Relaxed surfaces of InTi3S6 (C2/m)

Miller indices refer to the conventional cell with roughly a = 5.9 Å, b = 10.2 Å, c = 7.6 Å, beta = 105.0°. A slab's termination, or an adsorbate's site, needn't be the most stable one. Unless it was free, the lattice is the bulk crystal's, which may come from another functional.

A (001) slab (4 In, 24 S and 12 Ti atoms), relaxed in r2SCAN+rVV10:
40
Lattice="5.9031 0 0 0.0056 10.2277 0 0 0 28.3647" pbc="T T F"
In 4.425 7.681 7.325
S 2.464 0.853 9.317
S 5.423 2.556 9.311
S 2.47 4.262 9.317
S 5.417 5.964 9.307
S 2.45 7.675 9.314
S 5.415 9.382 9.332
Ti 0.511 0.893 10.738
Ti 3.463 2.555 10.714
Ti 0.513 4.23 10.725
Ti 3.438 5.941 10.736
Ti 3.424 9.405 10.75
Ti 0.477 7.665 10.764
S 4.432 0.857 12.189
S 1.486 2.568 12.189
S 4.43 4.262 12.182
S 1.485 5.95 12.185
S 4.432 7.676 12.187
S 1.467 9.376 12.192
In 2.481 4.27 14.185
In 5.4 9.372 14.179
S 0.486 0.847 16.176
S 3.444 2.558 16.176
S 0.511 4.266 16.172
S 3.449 5.966 16.178
S 0.494 7.692 16.18
S 3.452 9.38 16.183
Ti 1.462 2.521 17.627
Ti 4.457 4.237 17.615
Ti 1.502 5.977 17.601
Ti 4.443 7.702 17.629
Ti 1.465 9.413 17.639
Ti 4.413 0.86 17.65
S 5.412 2.562 19.048
S 2.467 4.261 19.033
S 5.412 9.38 19.048
S 2.453 0.859 19.054
S 5.431 5.967 19.051
S 2.464 7.678 19.058
In 3.456 5.962 21.039

A (001) slab (2 In, 12 S and 6 Ti atoms), relaxed in r2SCAN+rVV10 with the first 7 atoms held:
20
Lattice="5.9059 0 0 -2.9529 5.1114 0 0 0 26.3944" pbc="T T F"
In 2.953 0 12.212
S 0.994 0 14.19
S 3.93 1.694 14.182
S 0.977 3.418 14.182
Ti 4.92 0 15.628
Ti 1.967 1.714 15.628
Ti -0.986 3.398 15.628
S 2.949 0 7.408
S -0.004 1.704 7.407
S 2.949 3.408 7.407
Ti 0.981 0 8.793
Ti 3.933 1.704 8.793
Ti 0.981 3.407 8.793
S 4.916 0 10.26
S 1.966 1.702 10.26
S -0.987 3.409 10.26
S 2.957 0 17.069
S -0.003 1.709 17.085
S 2.95 3.403 17.085
In 0.987 0 19.033
